Relaxed structures: SbY on amorphous Al2O3

The learned potential PET-MAD made the oxide and the electrode by melting and quenching. DFT then relaxed the atoms toward forces of 0.1 eV/Å.

A periodic stack of oxide and electrode (Al58O87Sb20Y19), relaxed in r2SCAN:
184
Lattice="10.5 0 0 0 10.5 0 0 0 28.2298" pbc="T T T"
O 8.905 2.244 0.193
O 0.782 6.557 0.345
Al 1.534 2.871 0.428
O 6.426 6.564 0.414
O 4.362 10.081 0.415
O 8.833 8.201 0.473
Al 8.405 9.993 0.529
O 9.018 5.667 0.58
O 3.328 2.403 0.718
Al 4.655 1.189 0.842
O 0.165 3.842 1.109
Al 5.109 5.64 1.124
O 1.806 9.278 1.094
O 0.951 1.333 1.389
O 3.484 6.222 1.443
Al 7.433 7.618 1.372
O 6.921 9.244 1.566
Al 10.457 5.502 1.73
O 8.566 0.476 2.033
Al 9.177 2.164 1.96
O 5.818 1.272 2.152
O 7.839 3.296 2.475
O 5.791 4.888 2.516
Al 2.065 9.338 2.805
O 1.143 6.098 2.931
Al 6.925 10.444 2.852
O 7.406 6.887 2.986
Al 7.698 5.017 3.083
Al 2.833 6.362 3.057
Al 1.039 1.145 3.19
Al 6.462 2.478 3.284
O 9.437 5.354 3.33
O 2.757 0.378 3.394
O 10.246 2.355 3.388
O 0.478 9.898 3.491
O 2.84 8.012 3.736
O 3.379 5.055 4.069
O 6.118 9.303 4.142
O 7.243 1.167 4.217
Al 5.193 4.793 4.207
O 5.099 2.997 4.269
Al 0.161 6.009 4.444
Al 6.62 7.599 4.394
O 7.056 4.542 4.676
O 5.331 6.477 4.877
O 1.457 1.805 5.037
Al 0.102 2.935 5.029
Al 0.184 9.346 5.141
Al 2.709 0.615 5.182
O 0.524 7.573 5.229
O 0.883 4.569 5.324
Al 2.576 8.063 5.582
Al 2.666 4.793 5.707
Al 5.429 9.912 5.72
O 4.342 0.846 5.812
O 1.849 9.678 5.831
O 9.282 10.149 5.841
Al 7.89 1.21 5.863
O 9.088 2.624 5.874
O 7.438 7.705 5.931
Al 4.967 2.542 5.995
Al 7.805 3.895 6.16
O 4.324 8.595 6.174
O 2.977 6.469 6.339
O 6.667 2.549 6.524
O 3.822 3.762 6.452
Al 4.76 6.894 6.527
O 6.884 10.354 6.634
Al 8.147 9.117 6.727
O 8.45 5.202 7
Al 7.695 6.612 7.609
O 5.857 6.35 7.755
O 8.737 8.082 7.97
Y 5.243 5.636 9.868
Y 9.83 8.361 9.857
Sb 8.214 5.977 10.439
Sb 4.576 8.5 10.406
Sb 8.525 0.315 10.52
Sb 4.528 2.568 10.515
Sb 2.628 4.535 11.218
Y 7.526 3.006 11.419
Y 3.482 0.058 12.254
Sb 1.007 8.445 12.346
Y 6.815 8.691 12.352
Y 3.582 6.84 12.904
Sb 10.023 3.401 13.084
Y 9.46 6.267 13.214
Sb 6.389 5.462 13.392
Y 9.662 0.428 13.508
Sb 6.41 1.075 13.531
Y 4.211 3.31 13.773
Sb 1.935 0.991 14.914
Sb 4.559 9.05 14.903
Y 7.738 3.238 15.232
Y 1.5 8.386 15.38
Sb 8.827 8.485 15.359
Sb 2.987 5.615 15.678
Y 0.77 3.592 15.771
Y 6.087 6.566 16.231
Y 6.858 0.015 16.363
Sb 5.287 2.813 16.985
Y 10.245 0.706 17.375
Sb 9.048 4.93 17.449
Y 3.537 0.197 17.493
Y 1.795 5.762 18.446
Sb 1.285 8.796 18.376
Sb 1.811 2.693 18.644
Sb 5.699 8.565 18.634
Y 8.979 7.696 18.686
Sb 7.938 10.412 19.323
Y 7.257 2.848 19.37
Sb 10.315 1.785 20.493
O 2.066 6.173 20.564
O 4.89 4.977 20.735
O 9.649 7.354 20.869
O 6.019 1.961 21.094
O 7.797 4.287 21.08
Al 6.418 5.282 21.47
Al 3.549 5.765 21.479
Al 0.652 6.673 21.552
O 6.893 6.936 21.588
Al 6.7 0.347 21.799
Al 9.332 3.856 21.921
Al 8.397 7.814 22.031
O 7.435 9.265 22.226
O 0.093 5.101 22.318
O 4.195 7.17 22.442
Al 5.771 8.197 22.432
O 5.118 9.939 22.476
Al 5.884 2.763 22.646
O 1.271 7.567 22.942
O 2.757 5.117 22.968
O 7.068 1.471 23.241
O 6.034 4.522 23.159
O 4.457 2.108 23.521
O 9.046 3.382 23.564
O 9.034 7.367 23.634
Al 1.178 4.764 23.72
Al 4.397 0.267 23.791
Al 2.844 6.861 23.782
O 6.341 7.526 24.016
Al 5.793 5.857 24.342
O 2.707 0.596 24.352
Al 8.246 2.128 24.38
Al 2.937 2.385 24.46
O 1.372 3.154 24.509
Al 0.122 7.438 24.493
O 3.183 8.458 24.785
O 1.304 6.125 24.872
O 4.203 6.129 25.03
O 0.357 9.212 25.009
Al 7.9 7.476 25.056
Al 2.026 9.715 25.219
O 9.58 1.279 25.273
O 5.296 0.258 25.355
O 7.969 9.277 25.503
O 7.071 2.362 25.716
O 6.997 5.91 25.691
Al 0.208 2.626 25.845
Al 5.386 1.929 25.874
O 3.882 2.858 25.883
Al 9.526 10.074 25.863
Al 4.231 7.605 25.97
O 9.476 7.194 26.084
Al 6.464 9.769 26.333
O 9.95 4.009 26.469
O 5.626 8.322 26.61
O 2.145 9.999 26.938
O 1.136 1.898 27.18
Al 6.605 5.386 27.291
O 3.174 7.465 27.395
O 7.284 0.296 27.546
Al 7.342 2.173 27.554
Al 3.896 3.446 27.579
O 9.901 10.187 27.608
O 5.459 2.117 27.684
O 7.431 3.973 27.741
O 2.361 4.361 27.819
O 4.935 4.855 27.769
Al 9.751 7.002 27.791
Al 9.219 4.003 28.02
Al 0.986 0.268 28.135
Al 3.091 9.099 28.133
Al 2.397 6.077 28.162

A periodic stack of oxide and electrode (Al58O87Sb20Y19), relaxed in r2SCAN:
184
Lattice="10.5 0 0 0 10.5 0 0 0 27.631" pbc="T T T"
O 10.073 0.938 0.002
O 7.007 2.038 0.265
O 2.619 1.767 0.361
O 2.281 9.792 0.429
O 6.817 7.095 0.61
Al 2.237 7.919 0.593
O 4.17 7.877 0.762
Al 8.459 1.177 0.957
Al 7.01 3.636 1.047
O 0.651 3.12 1.084
Al 0.27 9.934 1.085
O 5.081 3.487 1.17
Al 1.696 4.565 1.213
O 2.319 6.304 1.452
Al 2.821 0.533 1.734
O 0.698 8.243 1.675
O 8.475 2.848 1.86
O 0.01 5.249 1.913
O 9.243 0.157 2.221
Al 9.959 3.608 2.252
Al 7.255 6.804 2.343
O 7.076 4.995 2.396
Al 4.604 8.163 2.447
O 1.209 0.419 2.451
Al 0.075 6.875 2.574
Al 4.252 3.331 2.741
O 2.734 4.229 2.725
O 3.82 9.675 2.824
O 3.813 1.63 2.975
O 6.301 8.236 2.979
Al 2.721 5.946 3.105
O 8.863 7.135 3.07
Al 10.331 0.923 3.41
O 4.203 6.732 3.544
O 10.368 2.732 3.78
O 1.27 6.522 3.882
Al 4.274 0.336 4.077
O 5.147 3.981 4.146
Al 7.151 4.414 4.146
O 6.011 0.249 4.58
Al 6.5 9.037 4.605
O 8.942 4.966 4.691
O 6.816 6.162 4.728
O 7.452 2.858 4.853
Al 8.572 6.752 4.865
O 10.035 0.143 4.964
Al 5.119 6.528 5.13
Al 10.122 3.781 5.246
O 8.005 8.548 5.307
O 5.124 8.282 5.476
O 3.42 0.051 5.633
Al 6.687 1.585 5.705
Al 1.161 6.549 5.662
O 10.091 7.383 5.693
Al 4.518 3.765 5.808
Al 9.641 9.082 5.806
O 2.903 3.071 5.976
O 0.893 4.814 6.018
O 2.473 7.576 6.078
O 5.151 2.172 6.421
O 4.76 5.393 6.445
Al 3.612 8.826 6.39
Al 9.614 1.014 6.526
O 10.439 2.567 6.563
Al 3.476 1.488 6.727
O 7.861 0.885 6.777
Al 1.542 3.402 7.174
O 9.862 9.927 7.326
O 2.305 1.781 8.004
Y 8.026 9.84 8.586
Sb 4.463 9.125 8.813
Y 5.176 5.929 8.863
Sb 2.011 5.183 9.282
Sb 7.59 4.011 9.643
Sb 7.863 7.08 9.708
Y 2.559 0.844 10.008
Sb 6.672 1.136 10.501
Sb 0.047 9.664 10.82
Y 2.657 7.848 11.079
Y 10.081 5.853 11.324
Sb 1.655 3.355 11.447
Y 9.306 2.05 11.813
Y 6.287 8.806 11.925
Sb 4.894 6.143 12.004
Y 5.603 3.259 12.254
Sb 3.65 10.244 12.859
Sb 8.215 4.627 13.349
Y 0.742 9.379 13.751
Sb 1.553 6.462 13.9
Y 2.036 3.378 14.557
Sb 7.774 8.645 14.643
Sb 10.267 1.432 14.734
Y 5.815 6.174 14.931
Sb 4.939 3.109 15.212
Y 5.335 0.019 15.51
Y 9.395 6.379 15.548
Y 7.897 2.939 15.77
Y 2.279 6.432 16.87
Sb 4.642 8.047 17.415
Sb 3.153 0.218 17.557
Y 0.14 0.729 17.642
Sb 7.481 0.783 17.686
Sb 7.26 5.239 17.703
Sb 1.856 3.552 17.766
Sb 0.018 7.783 18.253
Y 7.537 8.293 18.345
Y 5.028 3.057 18.46
Y 9.938 4.713 19.066
Al 3.344 0.267 20.301
O 4.761 1.692 20.351
O 7.722 8.382 20.591
O 4.826 4.177 20.712
O 7.651 0.757 20.771
O 10.14 3.287 20.845
O 2.226 9.543 20.788
O 10.103 0.514 20.991
O 2.38 1.782 21.027
Al 8.998 1.912 21.15
O 4.823 9.872 21.138
Al 5.961 0.739 21.283
Al 8.68 9.756 21.27
Al 3.792 2.88 21.38
O 5.542 7.007 21.56
Al 0.809 9.845 21.63
Al 1.188 2.916 21.676
Al 7.356 7.084 21.731
Al 5.523 5.261 21.847
O 7.348 5.207 21.935
O 10.05 8.643 21.944
O 2.4 4.186 21.98
Al 4.679 8.454 22.164
O 8.463 2.485 22.776
O 6.148 1.311 22.909
O 8.318 10.046 22.995
O 4.051 2.731 23.177
Al 8.197 4.208 23.18
O 7.951 7.387 23.334
O 3.319 8.347 23.303
O 0.804 2.556 23.427
O 1.171 10.261 23.376
Al 3.32 4.292 23.495
O 4.87 5.193 23.553
Al 9.285 8.57 23.605
O 5.722 8.821 23.57
Al 7.793 1.043 23.803
O 9.649 4.751 24.05
Al 1.866 8.815 24.16
Al 5.126 1.814 24.334
Al 0.571 1.068 24.386
Al 0.607 3.938 24.517
O 0.335 7.975 24.481
O 7.32 4.205 24.733
O 2.158 4.807 24.737
Al 6.892 8.109 24.716
Al 4.385 9.266 24.711
O 4.06 0.502 24.814
O 9.411 0.797 24.941
O 6.692 1.216 25.218
Al 5.673 4.925 25.227
O 8.437 8.803 25.286
O 2.785 9.133 25.634
O 4.826 3.311 25.725
O 6.675 6.546 25.69
O 1.569 1.248 25.824
Al 8.882 4.422 25.807
O 5.562 8.77 26.012
O 10.416 3.429 26.083
Al 0.057 7.529 26.178
Al 2.732 5.557 26.293
O 4.42 6.011 26.252
Al 9.105 10.139 26.33
O 9.402 6.203 26.387
Al 3.015 0.276 26.477
O 1.661 6.923 26.737
Al 6.369 0.766 26.877
Al 7.793 6.313 27.038
Al 5.299 7.386 27.076
O 10.284 9.017 27.09
O 4.651 0.915 27.247
Al 0.85 2.177 27.24
O 7.741 4.572 27.294
Al 4.09 2.793 27.386
O 2.677 4.195 27.38
O 7.757 10.313 27.464

A periodic stack of oxide and electrode (Al58O87Sb20Y19), relaxed in r2SCAN:
184
Lattice="10.5 0 0 0 10.5 0 0 0 27.8537" pbc="T T T"
O 8.493 8.521 0.104
O 0.668 0.709 0.342
O 6.219 0.14 0.416
O 5.88 7.538 0.507
O 8.36 2.027 0.56
Al 6.56 5.955 0.625
Al 9.537 7.236 0.785
Al 6.796 8.979 0.786
Al 9.882 1.513 1.209
Al 2.24 1.434 1.322
O 5.058 5.081 1.345
Al 3.486 6.068 1.259
Al 2.071 8.783 1.514
O 8.097 6.417 1.612
O 0.549 7.742 1.736
Al 7.181 1.02 1.799
O 3.195 2.817 1.988
O 3.304 7.655 2.246
O 6.104 2.296 2.286
Al 4.863 3.469 2.314
O 2.2 5.25 2.292
O 2.363 10.387 2.3
O 0.688 2.147 2.365
O 7.023 9.662 2.488
O 8.97 0.855 2.614
Al 1.112 6.478 2.951
O 10.064 5.746 3.311
Al 8.321 6.12 3.294
Al 2.426 3.658 3.416
Al 10.246 1.341 3.705
O 4.16 4.233 3.825
O 7.938 4.514 3.942
Al 2.388 0.257 4.057
Al 3.676 7.811 4.104
Al 6.945 8.996 4.121
O 1.78 7.349 4.32
O 8.129 7.563 4.292
O 5.518 7.961 4.323
O 2.671 1.971 4.387
Al 9.895 4.426 4.498
O 0.652 0.06 4.574
O 1.222 4.344 4.718
O 3.401 9.503 4.727
O 9.795 2.63 4.766
Al 4.393 4.856 5.448
O 3.898 6.585 5.514
O 7.035 10.229 5.519
O 5.356 2.37 5.581
Al 7.468 4.35 5.668
Al 3.666 2.164 5.89
O 9.027 5.363 5.936
O 6.034 5.337 5.963
Al 5.544 7.239 6.041
Al 8.672 7.153 6.028
Al 1.297 7.359 6.014
O 10.132 8.132 6.055
Al 6.6 1.392 6.23
Al 0.316 9.803 6.211
O 7.856 2.723 6.416
O 3.267 3.843 6.401
Al 9.615 2.289 6.504
Al 1.55 4.296 6.539
Al 3.467 9.645 6.589
O 7.165 7.744 6.705
O 1.833 8.907 6.73
O 3.171 0.81 6.805
O 10.074 0.66 7.018
O 4.947 8.761 6.959
O 1.475 5.983 7.056
O 0.419 3.162 7.252
Al 6.645 9.421 7.312
O 6.214 0.662 7.801
Y 0.386 1.474 9.13
Y 1.982 6.605 9.231
Sb 8.424 9.61 9.542
Sb 9.195 6.531 9.597
Y 6.188 1.14 9.967
Sb 2.606 3.437 10.061
Sb 4.835 6.866 10.084
Sb 2.449 9.673 10.083
Sb 8.554 3.295 10.232
Y 7.12 7.517 11.735
Y 10.405 8.853 11.693
Y 0.498 4.916 11.843
Y 4.504 4.609 12.034
Y 2.675 1.213 12.172
Sb 9.952 1.54 12.386
Y 2.975 7.853 12.63
Sb 5.529 1.891 13.228
Y 7.997 3.643 13.448
Sb 5.367 9.192 13.724
Sb 9.472 6.693 13.779
Sb 2.694 5.313 14.394
Sb 6.261 5.939 14.409
Sb 0.958 10.233 14.463
Y 7.904 0.041 14.864
Y 0.81 3.09 15.171
Y 3.61 0.189 15.77
Y 0.991 7.417 16.003
Y 5.278 3.369 16.188
Sb 8.531 2.641 16.263
Y 8.39 5.655 16.624
Y 5.449 7.937 16.78
Sb 6.027 0.577 17.522
Sb 8.624 8.714 17.533
Sb 2.59 2.528 17.743
Y 0.048 0.642 17.935
Sb 0.509 4.903 17.96
Sb 2.726 8.76 18.064
Sb 6.051 5.424 18.45
Y 3.196 5.538 19.105
O 9.285 0.963 19.729
Al 8.489 9.792 20.153
Al 8.16 2.014 20.703
O 10.161 9.149 20.813
O 2.865 6.62 21.006
O 7.326 0.44 21.079
O 4.632 1.364 21.128
O 6.901 3.299 21.053
O 3.712 4.061 21.186
O 5.186 8.784 21.191
O 7.916 8.352 21.288
O 2.512 9.837 21.298
O 1.229 1.533 21.371
Al 5.172 3.098 21.494
O 9.39 5.933 21.528
Al 3.418 8.276 21.496
Al 2.965 1.052 21.6
O 9.263 3.145 21.557
Al 9.53 7.671 21.643
Al 0.787 10.227 21.578
Al 5.714 10.482 21.627
Al 8.045 4.683 21.802
Al 6.412 7.631 21.842
Al 2.757 5.23 22.144
O 6.7 5.917 22.138
Al 0.404 2.964 22.159
O 1.069 4.632 22.427
O 3.438 7.954 23.174
O 5.278 2.921 23.286
Al 10.184 5.64 23.276
O 10.398 7.479 23.252
O 0.521 10.107 23.296
O 5.513 0.032 23.367
O 2.988 1.232 23.368
O 8.455 4.969 23.614
O 3.54 5.366 23.721
O 6.147 7.776 23.656
O 0.434 2.422 23.84
Al 7.151 6.191 24.078
Al 1.467 0.834 24.224
Al 4.594 1.425 24.198
Al 4.461 6.955 24.178
Al 4.677 4.17 24.402
Al 0.767 8.603 24.467
O 5.7 5.522 24.843
Al 5.639 9.396 24.858
O 0.076 5.15 25.032
O 1.995 9.79 25.227
O 3.866 2.886 25.296
Al 0.244 3.288 25.411
O 8.274 6.839 25.448
O 1.613 7.264 25.451
O 4.816 0.373 25.65
O 4.447 8.091 25.594
O 7.155 9.435 25.67
O 1.253 1.561 25.903
O 10.164 9.213 25.891
Al 8.51 8.548 26.117
O 9.154 3.472 26.207
Al 9.001 5.351 26.216
Al 2.892 8.062 26.401
Al 2.659 2.57 26.482
Al 1.282 5.807 26.461
O 1.592 3.981 26.569
Al 1.039 10.253 26.698
O 6.128 2.553 26.855
Al 5.21 1.133 27.178
Al 7.685 3.136 27.196
O 7.527 4.942 27.372
O 10.191 6.135 27.401
O 2.77 6.452 27.515
O 3.381 1.508 27.706
O 2.177 9.123 27.662

A periodic stack of oxide and electrode (Al58O87Sb20Y19), relaxed in r2SCAN:
184
Lattice="10.5 0 0 0 10.5 0 0 0 27.153" pbc="T T T"
O 7.976 0.197 0.264
Al 7.353 6.945 0.623
O 7.975 2.654 0.715
Al 4.68 4.953 0.7
O 5.605 6.428 0.714
O 5.175 3.184 0.767
O 4.347 0.646 1.182
O 3.012 5.205 1.196
O 3.446 8.437 1.182
O 0.337 6.455 1.284
Al 1.779 7.633 1.335
Al 2.709 10.154 1.316
Al 0.493 2.123 1.432
O 1.109 3.727 1.458
O 6.719 8.446 1.581
Al 6.675 3.038 1.776
Al 8.297 0.71 1.899
Al 5.018 7.909 1.949
O 1.961 1.23 2.013
O 1.219 9.203 2.136
O 8.117 6.612 2.296
O 9.706 1.668 2.544
Al 1.818 5.011 2.547
O 6.754 1.389 2.646
O 6.363 4.435 2.701
Al 9.788 6.224 2.703
O 8.918 9.723 2.665
Al 5.162 0.611 2.771
O 2.183 6.785 2.941
Al 7.918 8.313 2.935
O 4.993 9.42 3.145
Al 2.568 2.182 3.397
O 4.891 6.849 3.469
O 2.855 3.929 3.575
O 0.254 5.053 3.619
Al 0.111 9.162 3.622
O 4.135 1.552 3.87
O 9.64 7.63 3.853
Al 6.139 5.598 3.968
Al 10.057 1.466 4.248
Al 3.017 7.245 4.42
O 1.235 1.901 4.493
O 7.193 8.263 4.603
Al 5.568 9.005 4.778
O 10.105 10.345 4.887
O 1.54 8.462 5.008
O 8.707 2.234 5.109
Al 3.553 4.376 5.18
O 7.534 5.695 5.208
O 5.815 0.219 5.301
O 5.22 4.795 5.261
Al 0.722 5.109 5.34
O 2.45 5.767 5.415
Al 8.6 7.187 5.439
O 4.054 8.364 5.484
Al 7.179 1.36 5.647
Al 4.44 1.528 5.721
O 3.258 2.908 6.064
O 10.191 6.294 6.057
O 2.904 0.519 6.212
O 6.006 2.54 6.203
O 0.561 3.626 6.229
Al 1.679 2.014 6.286
Al 2.773 9.281 6.327
Al 6.637 4.371 6.445
Al 0.52 7.786 6.468
O 9.397 8.52 6.47
Al 9.539 2.828 6.676
Al 9.558 10.284 6.789
O 7.995 0.589 6.962
O 0.084 1.341 7.013
O 8.19 3.701 7.373
O 1.855 8.288 7.488
Sb 5.774 5.937 8.44
Y 7.034 0.976 8.922
Sb 4.602 9.83 9.028
Y 3.07 7.183 9.073
Y 8.395 4.729 9.459
Sb 0.747 5.217 9.513
Sb 9.234 9.418 9.593
Sb 3.19 2.611 9.736
Y 6.525 8.087 10.656
Y 0.245 1.208 10.896
Y 5.326 4.362 11.096
Sb 7.846 2.408 11.439
Y 10.484 7.338 11.577
Y 4.437 0.687 11.855
Sb 3.465 6.968 12.045
Y 2.093 4.098 12.211
Sb 7.787 6.034 12.429
Sb 10.167 10.003 13.278
Sb 5.937 9.216 13.567
Sb 1.987 1.211 13.793
Sb 4.725 3.161 13.864
Y 8.902 3.846 14.245
Sb 0.65 5.906 14.373
Y 5.229 6.148 14.557
Y 2.144 8.643 14.59
Y 8.486 8.086 15.002
Y 5.026 0.514 15.765
Y 2.236 3.594 15.85
Sb 7.489 5.499 16.478
Sb 10.147 2.785 16.987
Sb 10.44 9.049 17.211
Sb 7.491 9.89 17.436
Sb 3.573 8.946 17.469
Sb 3.58 5.748 17.577
Y 10.452 5.976 17.556
Sb 4.11 2.531 18.017
Y 7.346 2.568 18.151
Y 6.146 7.373 18.549
Y 1.678 0.65 18.644
O 9.483 6.087 19.543
Al 8.767 4.463 19.893
O 10.442 0.68 20.147
O 7.704 2.023 20.483
O 2.784 0.481 20.611
O 6.883 7.497 20.628
O 0.967 8.222 20.739
O 10.108 3.466 20.815
Al 9.405 1.838 20.924
Al 9.901 7.179 20.861
Al 3.543 2.033 21.001
Al 0.149 9.729 21.087
O 4.962 3.16 21.187
O 7.584 4.55 21.333
O 9.127 8.866 21.256
Al 6.678 3.046 21.51
O 2.518 3.493 21.494
O 0.693 5.987 21.55
Al 0.929 4.231 21.71
Al 7.438 8.738 21.817
Al 7.113 6.183 21.909
Al 4.018 4.515 22.037
Al 1.948 7.301 21.962
O 3.47 8.433 22.014
O 5.403 5.716 22.055
O 8.881 6.574 22.304
Al 2.948 10.153 22.334
O 3.077 6 22.386
O 6.945 10.22 22.461
O 1.113 10.312 22.477
O 3.875 1.183 22.707
O 9.33 1.287 22.703
Al 4.5 7.125 22.722
O 6.593 7.663 23.136
O 6.565 2.323 23.186
Al 10.289 6.171 23.347
Al 7.673 0.946 23.36
O 0.323 4.416 23.366
O 0.993 7.541 23.57
Al 0.22 0.699 23.67
O 4.377 3.86 23.733
Al 4.856 2.154 23.792
O 2.917 9.518 24.264
O 4.576 6.881 24.511
O 0.895 2.064 24.582
Al 0.135 3.647 24.901
Al 4.827 5.148 24.862
O 9.559 6.055 24.949
Al 6.224 7.545 24.915
Al 1.414 8.643 24.943
O 7.942 0.646 25.084
O 6.589 5.49 25.126
O 0.428 10.154 25.086
O 4.647 1.357 25.429
O 8.923 3.358 25.408
O 5.589 9.318 25.515
Al 4.016 10.115 25.466
Al 8.225 5.034 25.6
Al 1.322 1.054 26.049
O 0.879 4.712 26.132
Al 7.248 9.768 26.145
O 3.932 4.638 26.238
O 7.5 7.979 26.152
Al 8.612 1.777 26.475
O 1.169 7.653 26.461
Al 10.431 6.248 26.617
O 2.507 2.42 26.741
O 2.586 10.373 26.653
O 10.398 1.548 27.029
Al 4.185 1.949 27.091
Al 2.243 4.157 27.088
O 8.612 5.772 27.147

A periodic stack of oxide and electrode (Al58O87Sb20Y19), relaxed in r2SCAN:
184
Lattice="10.5 0 0 0 10.5 0 0 0 26.8248" pbc="T T T"
O 7.327 8.193 0.112
Al 9.683 3.151 0.418
O 1.714 5.78 0.528
O 6.713 5.426 0.688
Al 0.07 6.213 0.684
O 0.967 3.051 1.071
O 8.863 1.718 1.246
O 3.904 4.4 1.151
O 6.18 2.863 1.289
O 9.641 4.783 1.304
O 2.418 9.393 1.397
O 6.397 0.037 1.473
Al 9.755 0.172 1.572
O 3.613 1.483 1.635
Al 4.598 10.231 1.556
Al 7.19 1.537 1.819
Al 7.011 8.827 1.768
Al 2.622 5.362 1.933
O 0.099 7.564 1.924
O 5.233 8.447 1.925
Al 4.548 2.932 2.014
O 0.716 0.824 2.223
Al 6.763 5.698 2.44
O 8.725 9.447 2.396
Al 1.652 8.215 2.476
O 2.873 6.979 2.715
O 7.566 7.281 2.668
Al 1.148 2.639 2.793
Al 2.335 0.282 2.881
Al 9.355 4.526 3.035
O 7.635 4.36 3.226
Al 4.534 7.457 3.196
Al 9.225 7.753 3.157
O 1.978 4.375 3.288
O 5.269 5.854 3.347
O 4.03 10.298 3.33
O 7.254 1.625 3.539
O 10.132 3.077 3.657
O 5.093 3.21 3.674
O 9.664 6.036 3.758
O 1.423 9.342 3.842
O 2.107 1.703 3.966
Al 6.895 3.208 4.395
Al 4.642 4.514 4.799
O 4.727 8.283 4.753
O 9.721 8.13 4.917
O 9.537 0.396 4.995
Al 7.734 0.758 5.012
Al 4.686 10.095 4.957
Al 2.105 4.829 5.081
Al 9.904 2.16 5.194
O 3.526 5.906 5.235
Al 0.234 9.551 5.203
O 6.276 0.026 5.492
Al 9.804 6.402 5.477
O 8.191 2.468 5.595
O 3.232 3.542 5.641
O 6.187 4.326 5.637
Al 2.445 1.966 5.665
O 0.7 5.401 5.89
O 3.369 0.406 6.024
Al 4.368 7.203 6.086
O 0.785 2.497 6.196
O 8.595 5.679 6.462
O 0.954 9.702 6.801
Al 6.927 5.318 6.952
O 5.607 6.515 7.106
O 3.617 8.257 7.208
Al 2.687 9.742 7.291
Y 10.309 4.321 7.772
Y 10.498 9.707 9.037
Sb 1.093 6.773 9.111
Y 4.773 7.356 9.079
Sb 7.482 4.15 9.211
Y 6.192 1.132 9.39
Sb 7.442 8.923 9.431
Sb 0.469 2.105 9.83
Sb 3.362 10.187 9.802
Y 9.078 6.608 10.681
Sb 3.69 5.306 11.423
Y 3.01 2.156 11.68
Y 2.098 7.848 11.926
Y 6.506 4.553 12.053
Sb 6.243 1.655 12.247
Y 9.466 1.695 12.396
Sb 9.866 9.092 12.416
Y 6.7 9.182 12.651
Sb 9.474 4.617 13.039
Sb 3.558 9.959 13.448
Sb 1.768 2.62 14.456
Y 3.751 5.031 14.547
Sb 6.483 6.458 14.5
Y 9.405 7.05 14.869
Sb 7.829 0.374 15.088
Y 4.845 1.51 15.07
Sb 1.855 7.343 15.186
Y 0.782 10.243 15.177
Y 7.93 3.63 15.501
Y 4.64 8.445 15.839
Sb 5.397 3.576 17.122
Sb 8.692 9.077 17.201
Y 2.151 3.392 17.451
Sb 9.781 4.865 17.638
Sb 4.001 6.041 17.695
Sb 4.321 0.152 17.866
Y 7.128 6.257 18.062
Sb 1.47 0.407 18.171
Y 1.648 7.871 18.473
O 2.188 3.576 19.653
O 3.331 8.235 19.893
O 6.961 5.046 19.993
Al 4.964 9.095 19.978
Al 8.578 4.169 20.128
O 6.057 7.512 20.212
O 6.615 9.976 20.223
Al 1.26 2.196 20.34
Al 2.222 5.146 20.445
O 1.188 6.634 20.373
O 9.102 7.98 20.437
O 7.918 2.462 20.575
O 10.285 3.238 20.704
Al 7.513 8.528 20.735
Al 5.599 5.825 20.795
Al 6.866 1.061 20.991
O 0.182 0.82 21.053
O 3.851 5.511 21.139
Al 10.137 6.893 21.264
O 9.298 5.339 21.441
Al 9.328 1.827 21.543
Al 3.078 8.172 21.599
O 5.418 1.462 21.804
O 2.369 1.674 21.847
O 4.496 9.264 21.8
O 8.236 0.474 22.084
O 1.775 9.187 22.148
O 1.621 4.668 22.169
Al 1.257 0.344 22.302
Al 10.397 4.266 22.382
Al 3.969 1.983 22.531
O 7.342 8.403 22.518
O 5.977 5.736 22.647
Al 3.14 5.201 22.918
O 9.868 2.674 23.045
O 2.948 7.089 22.994
O 4.269 3.657 23.068
O 10.459 7.292 23.09
Al 4.976 9.861 23.371
Al 6.414 7.263 23.46
Al 8.106 9.848 23.458
Al 5.875 4.207 23.647
O 7.268 3.103 23.74
Al 1.111 8.547 23.675
O 0.508 10.315 23.86
O 3.971 0.783 23.957
O 6.496 10.427 24
O 9.674 4.933 24.067
O 5.042 8.186 24.146
Al 9.267 6.65 24.392
Al 7.025 1.505 24.54
Al 9.049 3.296 24.497
O 8.91 8.686 24.525
O 8.665 0.929 24.735
O 3.075 5.448 24.704
O 7.371 6.57 24.786
Al 3.581 7.228 24.775
O 2.23 8.46 25.174
Al 10.335 0.62 25.328
O 5.55 4.481 25.394
Al 4.286 1.387 25.645
O 0.011 2.509 25.68
O 5.931 1.976 25.787
O 3.255 2.873 25.889
O 1.577 0.639 26.099
O 8.291 3.518 26.146
Al 3.894 4.795 26.127
O 9.793 6.983 26.134
O 4.572 6.69 26.238
Al 8.91 8.556 26.242
Al 6.368 6.73 26.338
Al 1.689 2.358 26.464
Al 2.505 9.7 26.463
O 4.163 10.319 26.537
Al 6.604 3.727 26.615
O 9.835 9.978 26.745
